Relaxed crystal structures

Sm3Ir2Si2 (Cmcm), relaxed in r2SCAN:
{"group": "Cmcm", "cell": {"a": 4.126, "b": 10.609, "c": 13.321}, "sites": [["Sm", "4c", 0, 0.0207, 0.25], ["Sm", "8f", 0, 0.2704, 0.6046], ["Ir", "4a", 0, 0, 0], ["Ir", "4c", 0, 0.3195, 0.25], ["Si", "8f", 0, 0.4418, 0.088]]}

SmZnSi (P63/mmc), relaxed in r2SCAN:
{"group": "P6_3/mmc", "cell": {"a": 4.121, "c": 8.357}, "sites": [["Sm", "2a", 0, 0, 0], ["Zn", "2d", "1/3", "2/3", 0.75], ["Si", "2c", "1/3", "2/3", 0.25]]}

Sm4Tl3Si2 (Cmmm), relaxed in r2SCAN:
{"group": "Cmmm", "cell": {"a": 3.824, "b": 29.543, "c": 4.11}, "sites": [["Sm", "4j", 0, 0.4372, 0.5], ["Sm", "4j", 0, 0.3068, 0.5], ["Tl", "2a", 0, 0, 0], ["Tl", "4i", 0, 0.1223, 0], ["Si", "4i", 0, 0.2266, 0]]}

Sm4Tl3Si2 (Cmmm), relaxed in PBEsol:
{"group": "Cmmm", "cell": {"a": 3.812, "b": 29.173, "c": 4.022}, "sites": [["Sm", "4j", 0, 0.4371, 0.5], ["Sm", "4j", 0, 0.307, 0.5], ["Tl", "2a", 0, 0, 0], ["Tl", "4i", 0, 0.123, 0], ["Si", "4i", 0, 0.2261, 0]]}

Sm7Tl6Si2 (Cmmm), relaxed in r2SCAN:
{"group": "Cmmm", "cell": {"a": 3.786, "b": 51.507, "c": 4.123}, "sites": [["Sm", "2a", 0, 0, 0], ["Sm", "4i", 0, 0.0708, 0], ["Sm", "4i", 0, 0.1423, 0], ["Sm", "4i", 0, 0.2174, 0], ["Tl", "4j", 0, 0.4647, 0.5], ["Tl", "4j", 0, 0.3941, 0.5], ["Tl", "4j", 0, 0.3234, 0.5], ["Si", "4j", 0, 0.2636, 0.5]]}

Sm7Hg6Si2 (Cmmm), relaxed in r2SCAN:
{"group": "Cmmm", "cell": {"a": 3.799, "b": 51.302, "c": 3.942}, "sites": [["Sm", "2a", 0, 0, 0], ["Sm", "4i", 0, 0.0705, 0], ["Sm", "4i", 0, 0.142, 0], ["Sm", "4i", 0, 0.216, 0], ["Hg", "4j", 0, 0.4647, 0.5], ["Hg", "4j", 0, 0.3936, 0.5], ["Hg", "4j", 0, 0.3244, 0.5], ["Si", "4j", 0, 0.2633, 0.5]]}

Sm7Cd6Si2 (Cmmm), relaxed in r2SCAN:
{"group": "Cmmm", "cell": {"a": 3.816, "b": 50.912, "c": 4.027}, "sites": [["Sm", "2a", 0, 0, 0], ["Sm", "4i", 0, 0.0712, 0], ["Sm", "4i", 0, 0.1427, 0], ["Sm", "4i", 0, 0.2168, 0], ["Cd", "4j", 0, 0.4644, 0.5], ["Cd", "4j", 0, 0.3929, 0.5], ["Cd", "4j", 0, 0.3224, 0.5], ["Si", "4j", 0, 0.2636, 0.5]]}

Sm7Hg6Si2 (P2/m), relaxed in r2SCAN:
{"group": "P2/m", "cell": {"a": 8.247, "b": 3.792, "c": 12.29, "beta": 92.91}, "sites": [["Sm", "2n", 0.7632, 0.5, 0.0556], ["Sm", "2n", 0.1863, 0.5, 0.2462], ["Sm", "2n", 0.5879, 0.5, 0.344], ["Sm", "1f", 0, 0.5, 0.5], ["Hg", "2m", 0.4672, 0, 0.1325], ["Hg", "2m", 0.869, 0, 0.2804], ["Hg", "2m", 0.3114, 0, 0.4482], ["Si", "2m", 0.0545, 0, 0.0875]]}

Sm7Hg6Si2 (I4/mmm), relaxed in r2SCAN:
{"group": "I4/mmm", "cell": {"a": 3.979, "c": 50.023}, "sites": [["Sm", "2a", 0, 0, 0], ["Sm", "4e", 0, 0, 0.0705], ["Sm", "4e", 0, 0, 0.1407], ["Sm", "4e", 0, 0, 0.2184], ["Hg", "4e", 0, 0, 0.4653], ["Hg", "4e", 0, 0, 0.395], ["Hg", "4e", 0, 0, 0.3272], ["Si", "4e", 0, 0, 0.2763]]}
